Relaxed point defects in Sc2Y3Ge3 (P63/mcm)

Each is one defect in a periodic cell, named by the atoms that it adds and removes. Nearby atoms may have rearranged, and its site needn't be the most stable one. Unless it was free, the lattice is the bulk crystal's, which may come from another functional.

One Y vacancy (Ge18Sc12Y17, net moment 5.6 μB), relaxed in r2SCAN:
47
Lattice="8.3302 0 -6.1186 -4.1651 7.2142 -6.1186 4.1651 7.2142 6.1186" pbc="T T T"
Ge -0.853 7.214 -7.79
Ge 6.692 2.856 -7.657
Ge 6.692 11.572 -7.657
Y 5.228 5.432 -7.645
Y 2.075 7.214 -7.622
Y 5.228 8.996 -7.645
Sc 4.185 2.406 -6.12
Sc -0.096 4.942 -6.099
Sc -0.096 9.487 -6.099
Sc 4.185 12.022 -6.12
Y 7.311 1.804 -4.595
Ge 1.644 2.878 -4.598
Ge 5.823 4.352 -4.593
Y 3.124 5.431 -4.592
Ge 0.86 7.214 -4.595
Y 6.24 7.214 -4.568
Ge 9.204 7.214 -4.588
Y 3.124 8.998 -4.592
Ge 5.823 10.076 -4.593
Ge 1.644 11.55 -4.598
Y 7.311 12.625 -4.595
Sc 4.176 2.418 -3.069
Sc 8.343 4.778 -3.062
Sc -0.073 4.948 -3.075
Sc -0.073 9.481 -3.075
Sc 8.343 9.65 -3.062
Sc 4.176 12.011 -3.069
Y 1.047 1.798 -1.554
Y 10.406 7.214 -1.572
Y 1.047 12.63 -1.554
Ge 6.69 2.842 -1.517
Ge 2.514 4.348 -1.539
Y 5.196 5.412 -1.517
Y 2.128 7.214 -1.514
Ge 7.46 7.214 -1.532
Y 5.196 9.016 -1.517
Ge 2.514 10.08 -1.539
Ge 6.69 11.586 -1.517
Ge -0.826 7.214 -1.389
Sc 0.024 4.769 0.008
Sc 0.024 9.66 0.008
Ge 1.632 2.819 1.541
Y 3.135 5.402 1.533
Y 6.225 7.214 1.509
Ge 9.222 7.214 1.524
Y 3.135 9.026 1.533
Ge 1.632 11.609 1.541

One Sc vacancy (Ge18Sc11Y18, net moment 0.8 μB), relaxed in r2SCAN:
47
Lattice="8.3302 0 -6.1186 -4.1651 7.2142 -6.1186 4.1651 7.2142 6.1186" pbc="T T T"
Ge 6.599 2.806 -7.703
Y 2.125 7.211 -7.658
Y 5.181 8.997 -7.678
Ge 6.672 11.561 -7.674
Y 5.256 5.401 -7.584
Ge -0.862 7.211 -7.637
Sc 0 4.809 -6.076
Sc 0.007 9.615 -6.119
Y 7.306 1.851 -4.653
Y 6.281 7.176 -4.653
Ge 1.654 2.87 -4.563
Y 3.129 5.443 -4.56
Y -2.113 7.203 -4.56
Ge 0.853 7.212 -4.563
Y 3.148 8.982 -4.579
Ge 5.814 10.076 -4.6
Ge 1.654 11.569 -4.6
Y 7.308 12.663 -4.579
Ge 5.73 4.312 -4.534
Ge 9.2 7.31 -4.534
Sc 8.33 4.809 -3.234
Sc 4.165 2.373 -3.059
Sc 0.028 9.635 -3.059
Sc 8.303 9.635 -3.059
Sc 4.165 12.024 -3.059
Sc 0 4.809 -2.885
Ge 6.676 2.87 -1.555
Ge 2.6 4.312 -1.585
Y 5.201 5.443 -1.559
Ge 7.477 7.212 -1.555
Y 10.443 7.203 -1.559
Ge -0.869 7.31 -1.585
Y 1.025 1.851 -1.466
Y 2.05 7.176 -1.466
Y 5.183 8.982 -1.539
Ge 2.516 10.076 -1.519
Ge 6.676 11.569 -1.519
Y 1.022 12.663 -1.539
Sc 8.33 4.809 -0.042
Sc 0 9.627 0
Sc 8.323 9.615 0
Y 3.074 5.401 1.466
Y 6.205 7.211 1.539
Ge 9.192 7.211 1.519
Ge 1.731 2.806 1.585
Y 3.149 8.997 1.559
Ge 1.658 11.561 1.555

One Ge vacancy (Ge17Sc12Y18, net moment 6.2 μB), relaxed in r2SCAN:
47
Lattice="8.3302 0 -6.1186 -4.1651 7.2142 -6.1186 4.1651 7.2142 6.1186" pbc="T T T"
Y 5.189 5.432 -7.667
Y 2.087 7.214 -7.733
Y 5.189 8.996 -7.667
Ge 6.673 2.851 -7.627
Ge -0.824 7.214 -7.566
Ge 6.673 11.577 -7.627
Sc 8.333 4.793 -6.112
Sc 8.333 9.635 -6.112
Y 7.328 1.773 -4.597
Ge 1.664 2.84 -4.585
Ge 5.787 4.356 -4.6
Y 3.096 5.421 -4.601
Y -1.893 7.214 -4.584
Y 6.212 7.214 -4.615
Ge 9.178 7.214 -4.581
Y 3.096 9.008 -4.601
Ge 5.787 10.072 -4.6
Ge 1.664 11.588 -4.585
Y 7.328 12.655 -4.597
Sc 4.163 2.412 -3.067
Sc 8.327 4.806 -3.061
Sc 8.327 9.622 -3.061
Sc 4.163 12.016 -3.067
Sc -0.011 4.694 -3.033
Sc -0.011 9.734 -3.033
Ge 2.492 4.361 -1.553
Y 5.178 5.448 -1.552
Ge -0.844 7.214 -1.601
Y 5.178 8.98 -1.552
Ge 2.492 10.067 -1.553
Y 1.036 1.762 -1.498
Ge 6.669 2.867 -1.535
Y 2.078 7.214 -1.454
Ge 7.457 7.214 -1.541
Y 10.417 7.214 -1.522
Ge 6.669 11.562 -1.535
Y 1.036 12.666 -1.498
Sc 4.159 2.529 -0.026
Sc 8.315 4.814 -0.004
Sc 8.315 9.615 -0.004
Sc 4.159 11.9 -0.026
Ge 1.668 2.858 1.534
Y 3.137 5.452 1.545
Y 6.242 7.214 1.54
Ge 9.208 7.214 1.521
Y 3.137 8.976 1.545
Ge 1.668 11.57 1.534
